Relaxed structures from a DFT study of Bi on As's site at the Ga core of the 90° Shockley partial in GaAs (F-43m)

They can include metastable forms and reference structures, such as a clean host or a free molecule. Learned potentials proposed many of the starting structures, and made any amorphous part.

The defect in the dipole's cell (As287BiGa288), relaxed in r2SCAN:
576
Lattice="19.6274 -19.6999 0.0151 21.968 19.6999 -0.0305 0 0 16.0337" pbc="T T T"
As 20.429 -16.825 0.011
Ga 22.721 -15.997 0.011
As 15.681 -13.533 0.011
As 22.623 -13.539 0.008
Ga 18.002 -12.71 0.012
As 10.982 -10.257 0.021
As 17.97 -10.25 0.008
Ga 20.289 -9.434 0.006
As 20.324 -6.975 0.005
As 27.199 -6.987 -0.002
Ga 22.64 -6.151 0.001
Ga 29.502 -6.2 0.017
Ga 8.595 -6.119 0.022
As 8.501 -3.66 0.022
As 15.828 -3.681 0
As 22.765 -3.691 -0.001
As 29.56 -3.743 0.011
Ga 3.806 -2.864 0.016
Ga 18.192 -2.868 -0.002
Ga 1.107 0.416 0.027
As 35.445 2.827 0.004
As 21.151 2.874 -0.009
Ga 23.479 3.71 -0.01
Ga 37.757 3.71 -0.011
Ga 16.667 3.768 -0.008
As 30.603 6.104 0.03
As 16.721 6.199 0.001
As 23.586 6.165 -0.005
Ga 19.012 6.999 -0.006
Ga 25.914 6.978 0.001
Ga 32.94 6.956 -0.001
As 12.133 9.415 -0.016
As 19.026 9.444 0
As 25.947 9.438 -0.002
Ga 14.429 10.207 0.023
Ga 21.322 10.269 -0.008
Ga 28.273 10.261 0.011
As 21.279 12.723 -0.011
As 28.245 12.725 -0.005
Ga 16.685 13.465 -0.011
Ga 23.581 13.546 -0.012
As 23.47 16 -0.021
Ga 18.845 16.799 -0.02
As 3.451 -0.413 0.087
Ga 7.908 0.409 0.067
Ga 30.588 3.62 0.084
As 14.402 12.646 0.066
Ga 31.869 -3.016 0.214
Ga 13.948 0.641 0.216
As 32.427 -0.627 0.723
Ga 11.655 0.692 1.067
As 34.719 -0.616 1.742
Ga 12.183 -6.085 1.928
As 12.23 -3.614 1.86
As 28.792 -0.474 1.948
Ga 24.333 0.428 1.93
As 10.985 2.963 1.852
Ga 8.702 7.015 1.942
As 16.982 -16.816 2.012
Ga 19.287 -15.985 2.017
As 19.17 -13.533 2.013
As 26.043 -13.497 1.984
Ga 14.473 -12.746 2.017
Ga 21.477 -12.715 2.01
As 14.467 -10.266 2.01
As 21.439 -10.26 2.007
As 28.304 -10.254 1.987
Ga 30.614 -9.508 1.999
Ga 9.815 -9.399 2.029
Ga 16.801 -9.433 2.014
Ga 23.74 -9.432 2.006
As 30.603 -7.08 2.006
As 16.84 -6.964 2.018
As 23.768 -6.98 2.004
As 9.824 -6.912 2.018
Ga 19.177 -6.151 2.011
Ga 26.072 -6.173 1.999
As 5.018 -3.671 2.028
As 19.307 -3.691 2.015
As 26.165 -3.716 1.996
Ga 35.102 -3.035 2.007
Ga 21.644 -2.856 1.999
Ga 28.469 -2.931 2.011
Ga 14.672 -2.804 1.984
As 15.232 -0.387 2.034
As 21.981 -0.409 1.981
Ga 17.521 0.415 2.006
Ga 39.269 0.431 1.972
As 4.237 2.869 1.999
As 17.729 2.876 1.999
As 24.641 2.874 1.985
Ga 34.155 3.574 2.008
Ga 20.029 3.702 1.999
Ga 27.011 3.67 1.996
Ga 6.484 3.765 1.953
Ga 13.233 3.83 1.957
As 27.088 6.137 1.999
As 34.102 6.073 1.995
As 13.278 6.247 1.996
As 20.133 6.158 2
Ga 29.436 6.94 2.04
Ga 15.581 6.993 2.006
Ga 22.439 6.989 2
As 15.583 9.427 2.022
As 22.472 9.447 1.999
As 29.46 9.425 2.014
Ga 17.872 10.245 2.006
Ga 24.786 10.271 2
As 17.83 12.691 2.005
As 24.757 12.732 1.995
Ga 20.114 13.525 1.995
Ga 27.075 13.567 2.001
As 20.001 15.978 1.983
Ga 22.281 16.817 1.982
As 21.954 19.273 1.987
Ga 32.888 -6.303 2.113
Ga 7.34 -2.797 2.067
Ga 4.664 0.421 2.075
As 31.709 2.772 2.137
As 32.852 -3.872 2.238
As 7.056 -0.336 2.228
Ga 31.034 0.398 2.453
Bi 11.675 -0.35 3.585
Ga 11.106 -2.928 3.94
As 38.071 -0.43 3.914
Ga 27.648 0.407 3.902
Ga 35.689 0.415 3.879
Ga 9.858 3.789 3.906
As 9.848 6.226 3.933
As 20.44 -16.824 4.019
Ga 22.733 -15.997 4.023
As 15.677 -13.545 4.015
As 22.619 -13.546 4.014
Ga 18 -12.718 4.014
Ga 24.909 -12.721 4.007
As 10.981 -10.266 4.028
As 17.971 -10.259 4.013
As 24.864 -10.274 4.007
Ga 27.158 -9.476 3.996
Ga 13.306 -9.393 4.007
Ga 20.29 -9.441 4.01
As 20.327 -6.983 4.009
As 27.156 -7.043 4.003
As 13.321 -6.907 3.986
Ga 29.465 -6.334 4.009
Ga 22.639 -6.152 4.005
Ga 8.645 -6.055 4.033
Ga 15.676 -6.11 4.019
As 29.459 -3.919 3.999
As 36.233 -3.768 4.03
As 22.76 -3.697 4
As 8.641 -3.567 4.044
As 15.778 -3.641 4.026
Ga 3.779 -2.879 4.021
Ga 25.074 -2.874 3.996
Ga 18.162 -2.844 4.014
As 3.44 -0.423 4.019
As 25.351 -0.421 3.971
Ga 1.123 0.421 3.995
Ga 20.877 0.422 4.016
As 28.151 2.829 4.023
As 14.316 2.908 3.956
As 21.16 2.873 4
As 35.415 2.857 3.996
As 7.564 3.01 3.981
Ga 16.605 3.709 3.999
Ga 23.489 3.702 3.993
Ga 37.754 3.699 3.978
As 16.693 6.158 4.01
As 23.595 6.162 3.999
Ga 32.941 6.943 4.009
Ga 12.138 7.015 3.998
Ga 18.991 6.971 4.003
Ga 25.923 6.981 4.001
As 12.127 9.443 4.007
As 19.014 9.421 4.005
As 25.961 9.448 4.001
Ga 14.437 10.194 4.036
Ga 21.31 10.254 4.004
Ga 28.29 10.281 4.011
As 21.269 12.709 4
As 28.283 12.757 4.002
Ga 16.685 13.482 4.018
Ga 23.57 13.532 3.997
As 23.45 15.986 3.988
Ga 18.847 16.818 3.98
As 18.528 -0.401 4.063
Ga 14.172 0.449 4.054
Ga 30.571 3.611 4.132
As 30.597 6.096 4.073
As 14.419 12.623 4.077
Ga 31.668 -3.044 4.241
Ga 8.027 0.632 4.358
As 31.155 -0.64 4.769
Ga 10.206 0.682 5.511
As 28.853 -0.622 5.76
As 34.775 -0.48 5.927
Ga 39.245 0.419 5.928
As 10.931 2.979 5.927
As 16.958 -16.826 6.016
Ga 19.27 -15.997 6.02
As 19.16 -13.541 6.021
As 26.042 -13.502 6.025
Ga 14.51 -12.705 6.019
Ga 21.469 -12.724 6.019
As 21.43 -10.268 6.017
As 28.307 -10.261 5.997
As 14.486 -10.239 6.007
Ga 30.608 -9.484 6.027
Ga 9.816 -9.404 6.035
Ga 16.816 -9.423 6.014
Ga 23.731 -9.443 6.008
As 30.601 -7.054 6.036
As 16.853 -6.963 6.008
As 23.754 -6.993 6.01
As 9.824 -6.918 6.035
Ga 19.187 -6.151 6.01
Ga 26.058 -6.202 6.008
Ga 12.179 -6.083 6.027
As 26.126 -3.756 6.008
As 4.98 -3.712 6.021
As 19.317 -3.695 6.005
As 12.226 -3.608 6.025
Ga 28.425 -3.026 5.984
Ga 21.652 -2.862 6.006
Ga 35.076 -2.944 6.017
Ga 7.284 -2.835 6.034
Ga 14.639 -2.778 6.048
As 21.992 -0.416 6.013
Ga 24.309 0.439 5.994
As 4.234 2.873 6.016
As 17.706 2.869 6.009
As 24.624 2.883 6.006
Ga 13.241 3.718 5.973
Ga 20.021 3.689 6.003
Ga 26.978 3.698 6
Ga 34.235 3.69 6.038
Ga 6.499 3.758 6.021
As 20.126 6.148 6.008
As 13.258 6.168 5.99
As 27.077 6.158 6.013
As 34.155 6.151 6.012
Ga 8.709 6.998 5.956
Ga 15.556 6.963 6.016
Ga 22.435 6.975 6.004
As 15.573 9.404 6.037
As 22.466 9.433 6.006
As 29.454 9.443 6.024
Ga 17.867 10.222 6.01
Ga 24.779 10.252 6.006
As 17.836 12.668 6.009
As 24.741 12.71 6.002
Ga 20.113 13.529 6.002
Ga 27.056 13.535 6.001
As 20 15.987 5.989
Ga 22.282 16.825 5.991
As 21.969 19.285 5.965
Ga 32.896 -6.291 6.091
As 6.711 -0.428 6.129
Ga 4.442 0.406 6.069
Ga 17.356 0.42 6.078
Ga 29.42 6.968 6.05
As 32.864 -3.858 6.171
As 14.974 -0.329 6.206
As 31.909 2.824 6.151
Ga 32.55 0.443 6.459
As 10.155 -0.402 7.728
Ga 10.809 -2.794 7.919
As 25.512 -0.42 7.934
Ga 27.903 0.418 7.895
Ga 35.928 0.391 7.882
Ga 9.866 3.803 7.946
As 20.427 -16.825 8.028
Ga 22.719 -15.997 8.027
As 15.681 -13.534 8.027
As 22.622 -13.539 8.023
Ga 18.002 -12.71 8.028
Ga 24.903 -12.676 8.015
As 10.982 -10.258 8.042
As 17.97 -10.25 8.024
As 24.876 -10.234 8.014
Ga 13.319 -9.43 8.021
Ga 20.289 -9.434 8.021
Ga 27.181 -9.438 8.001
As 13.362 -6.963 8.003
As 20.324 -6.975 8.02
As 27.199 -6.99 8.013
Ga 22.641 -6.151 8.016
Ga 29.502 -6.201 8.033
Ga 8.591 -6.126 8.039
Ga 15.705 -6.141 8.017
As 36.224 -3.795 8.004
As 8.494 -3.67 8.046
As 15.829 -3.683 8.007
As 22.765 -3.691 8.014
As 29.56 -3.743 8.027
Ga 3.797 -2.87 8.038
Ga 18.192 -2.869 8.015
Ga 25.083 -2.861 8.007
As 18.557 -0.426 8.021
As 38.222 -0.437 7.966
Ga 1.086 0.415 8.044
Ga 20.871 0.423 8.001
As 35.445 2.826 8.02
As 7.631 2.88 8.002
As 21.15 2.872 8.011
As 28.189 2.857 7.981
As 14.365 3.002 8.008
Ga 23.478 3.709 8.009
Ga 37.757 3.71 8.005
Ga 16.648 3.752 8.013
As 30.603 6.103 8.048
As 9.834 6.229 7.97
As 16.712 6.187 8.02
As 23.584 6.163 8.014
Ga 12.138 6.984 7.992
Ga 19.005 6.991 8.013
Ga 25.913 6.975 8.019
Ga 32.94 6.955 8.018
As 12.132 9.414 8.002
As 19.021 9.437 8.018
As 25.945 9.435 8.016
Ga 14.428 10.207 8.041
Ga 21.317 10.263 8.01
Ga 28.271 10.257 8.029
As 21.274 12.718 8.008
As 28.241 12.72 8.014
Ga 16.685 13.464 8.007
Ga 23.576 13.54 8.007
As 23.462 15.995 7.998
Ga 18.845 16.799 7.997
As 3.419 -0.421 8.106
Ga 7.862 0.393 8.109
Ga 30.588 3.619 8.102
As 14.401 12.645 8.084
Ga 31.869 -3.016 8.231
Ga 13.887 0.62 8.273
As 32.428 -0.627 8.739
Ga 11.65 0.614 9.335
As 34.72 -0.616 9.758
As 12.243 -3.573 9.873
Ga 24.338 0.428 9.947
As 10.973 2.938 9.916
As 16.98 -16.818 10.028
Ga 19.285 -15.984 10.033
As 19.169 -13.533 10.029
As 26.041 -13.502 10.004
Ga 14.475 -12.75 10.035
Ga 21.475 -12.715 10.025
As 14.471 -10.27 10.031
As 21.439 -10.26 10.022
As 28.3 -10.248 10.007
Ga 30.612 -9.507 10.016
Ga 9.818 -9.39 10.049
Ga 16.803 -9.434 10.031
Ga 23.74 -9.432 10.021
As 30.603 -7.079 10.023
As 16.843 -6.966 10.035
As 23.768 -6.98 10.019
As 9.829 -6.899 10.038
Ga 19.18 -6.153 10.027
Ga 26.071 -6.172 10.013
Ga 12.181 -6.056 9.963
As 5.015 -3.674 10.048
As 19.309 -3.693 10.03
As 26.165 -3.715 10.011
Ga 35.102 -3.035 10.024
Ga 21.646 -2.857 10.015
Ga 28.469 -2.931 10.028
Ga 14.688 -2.806 9.993
As 28.793 -0.475 9.963
As 21.988 -0.41 9.998
Ga 17.507 0.412 10.041
Ga 39.264 0.43 9.991
As 4.231 2.873 10.017
As 17.722 2.87 10.018
As 24.644 2.875 10.001
Ga 34.156 3.573 10.026
Ga 20.024 3.699 10.017
Ga 27.014 3.672 10.013
Ga 6.486 3.757 9.975
Ga 13.216 3.824 9.985
As 27.091 6.14 10.017
As 34.103 6.072 10.013
As 13.271 6.242 10.017
As 20.13 6.154 10.017
Ga 8.695 7.024 9.968
Ga 15.575 6.985 10.025
Ga 22.436 6.988 10.018
As 15.58 9.421 10.041
As 22.47 9.445 10.017
As 29.464 9.431 10.033
Ga 17.868 10.24 10.023
Ga 24.785 10.27 10.018
As 17.827 12.688 10.023
As 24.756 12.73 10.014
Ga 20.111 13.523 10.013
Ga 27.074 13.566 10.021
As 19.997 15.976 10.001
Ga 22.276 16.815 10.001
As 21.945 19.271 10.009
Ga 32.887 -6.302 10.13
Ga 7.334 -2.796 10.092
As 15.214 -0.395 10.065
Ga 4.614 0.422 10.092
Ga 29.438 6.945 10.058
As 6.984 -0.347 10.24
As 31.71 2.772 10.154
As 32.852 -3.872 10.255
Ga 31.036 0.398 10.47
As 11.775 -0.363 11.649
Ga 11.197 -2.751 11.933
As 38.069 -0.43 11.934
Ga 27.651 0.407 11.918
Ga 35.689 0.414 11.898
Ga 9.858 3.804 11.942
As 20.435 -16.824 12.036
Ga 22.727 -15.993 12.039
As 15.679 -13.549 12.032
As 22.615 -13.543 12.031
Ga 18.001 -12.719 12.031
Ga 24.905 -12.72 12.023
As 10.983 -10.262 12.045
As 17.973 -10.26 12.03
As 24.862 -10.273 12.023
Ga 27.153 -9.467 12.012
Ga 13.307 -9.39 12.023
Ga 20.292 -9.442 12.027
As 20.329 -6.984 12.025
As 27.154 -7.036 12.02
As 13.327 -6.902 12.001
Ga 29.464 -6.332 12.026
Ga 22.641 -6.153 12.021
Ga 15.684 -6.11 12.036
Ga 8.674 -5.998 12.048
As 29.459 -3.917 12.016
As 36.232 -3.768 12.048
As 22.761 -3.698 12.017
As 15.783 -3.643 12.043
Ga 3.777 -2.878 12.041
Ga 25.075 -2.874 12.013
Ga 18.166 -2.849 12.031
As 3.425 -0.424 12.047
As 25.355 -0.422 11.987
Ga 1.113 0.421 12.019
Ga 20.886 0.422 12.032
As 28.153 2.83 12.04
As 14.292 2.875 11.971
As 21.164 2.874 12.015
As 35.415 2.856 12.013
As 7.569 3.008 12.004
Ga 16.587 3.685 12.015
Ga 23.493 3.706 12.009
Ga 37.755 3.696 11.995
As 16.683 6.14 12.026
As 9.843 6.237 11.957
As 23.6 6.167 12.015
Ga 32.943 6.945 12.026
Ga 12.134 7.02 12.017
Ga 18.982 6.962 12.02
Ga 25.929 6.99 12.017
As 12.126 9.447 12.024
As 19.01 9.414 12.022
As 25.971 9.46 12.018
Ga 21.307 10.251 12.021
Ga 28.302 10.303 12.028
As 21.268 12.706 12.017
As 28.306 12.787 12.018
Ga 16.684 13.482 12.035
Ga 23.569 13.531 12.015
As 23.449 15.985 12.006
Ga 18.845 16.818 11.998
As 8.699 -3.489 12.054
As 18.541 -0.407 12.079
Ga 14.071 0.402 12.057
Ga 30.572 3.613 12.149
As 30.598 6.098 12.09
Ga 14.436 10.195 12.053
As 14.419 12.623 12.094
Ga 31.668 -3.043 12.258
Ga 8.048 0.616 12.291
As 31.155 -0.639 12.786
Ga 10.289 0.597 13.293
As 28.854 -0.622 13.778
As 34.774 -0.48 13.945
Ga 39.245 0.419 13.949
As 10.939 2.915 13.919
As 16.958 -16.826 14.035
Ga 19.27 -15.997 14.039
As 19.16 -13.541 14.04
As 26.041 -13.5 14.041
Ga 14.512 -12.708 14.034
Ga 21.468 -12.723 14.038
As 21.43 -10.267 14.035
As 14.49 -10.244 14.019
As 28.303 -10.248 14.013
Ga 30.607 -9.481 14.044
Ga 9.819 -9.392 14.048
Ga 16.818 -9.424 14.032
Ga 23.731 -9.441 14.025
As 16.856 -6.964 14.026
As 23.754 -6.992 14.028
As 9.83 -6.9 14.048
Ga 19.19 -6.153 14.028
Ga 26.057 -6.2 14.027
Ga 12.18 -6.056 14.025
As 26.126 -3.754 14.026
As 4.998 -3.696 14.035
As 19.318 -3.697 14.024
As 12.235 -3.566 14.025
Ga 28.425 -3.025 14.001
Ga 21.654 -2.863 14.024
Ga 35.075 -2.944 14.035
Ga 7.305 -2.802 14.037
As 22 -0.417 14.027
Ga 24.315 0.44 14.01
As 4.231 2.878 14.031
As 17.71 2.869 14.022
As 24.626 2.885 14.022
Ga 13.231 3.715 13.981
Ga 20.024 3.691 14.015
Ga 26.98 3.701 14.017
Ga 6.494 3.759 14.035
As 20.128 6.15 14.023
As 13.256 6.165 14.003
As 27.08 6.161 14.029
As 34.156 6.151 14.028
Ga 8.701 7.016 13.97
Ga 15.555 6.959 14.03
Ga 22.438 6.979 14.019
As 22.47 9.437 14.022
As 29.458 9.451 14.04
Ga 17.867 10.221 14.026
Ga 24.784 10.259 14.021
As 17.836 12.667 14.025
As 24.75 12.718 14.017
Ga 20.113 13.529 14.018
Ga 27.066 13.55 14.015
As 20 15.987 14.006
Ga 22.282 16.826 14.008
As 21.969 19.285 13.99
As 30.601 -7.052 14.053
Ga 32.896 -6.29 14.107
Ga 14.65 -2.783 14.071
As 6.747 -0.391 14.119
Ga 4.465 0.415 14.076
Ga 17.357 0.421 14.075
Ga 34.235 3.69 14.055
Ga 29.423 6.974 14.066
As 15.573 9.402 14.052
As 32.864 -3.857 14.188
As 14.972 -0.334 14.189
As 31.909 2.824 14.168
Ga 32.549 0.443 14.477
As 10.169 -0.411 15.573
Ga 10.819 -2.788 15.937
Ga 27.902 0.419 15.913
Ga 35.927 0.391 15.901
Ga 9.867 3.805 15.921
Ga 24.903 -12.673 16.03
As 24.876 -10.231 16.031
Ga 13.319 -9.431 16.025
Ga 27.18 -9.435 16.021
As 13.363 -6.965 15.997
Ga 15.704 -6.14 16.033
As 36.224 -3.794 16.021
Ga 25.083 -2.861 16.025
As 18.561 -0.425 16.02
As 25.511 -0.42 15.953
As 38.221 -0.437 15.985
Ga 20.874 0.424 16.01
As 7.632 2.889 16.015
As 28.188 2.857 15.998
As 14.389 3.025 16.011
As 9.835 6.231 15.966
Ga 12.14 6.984 16.005
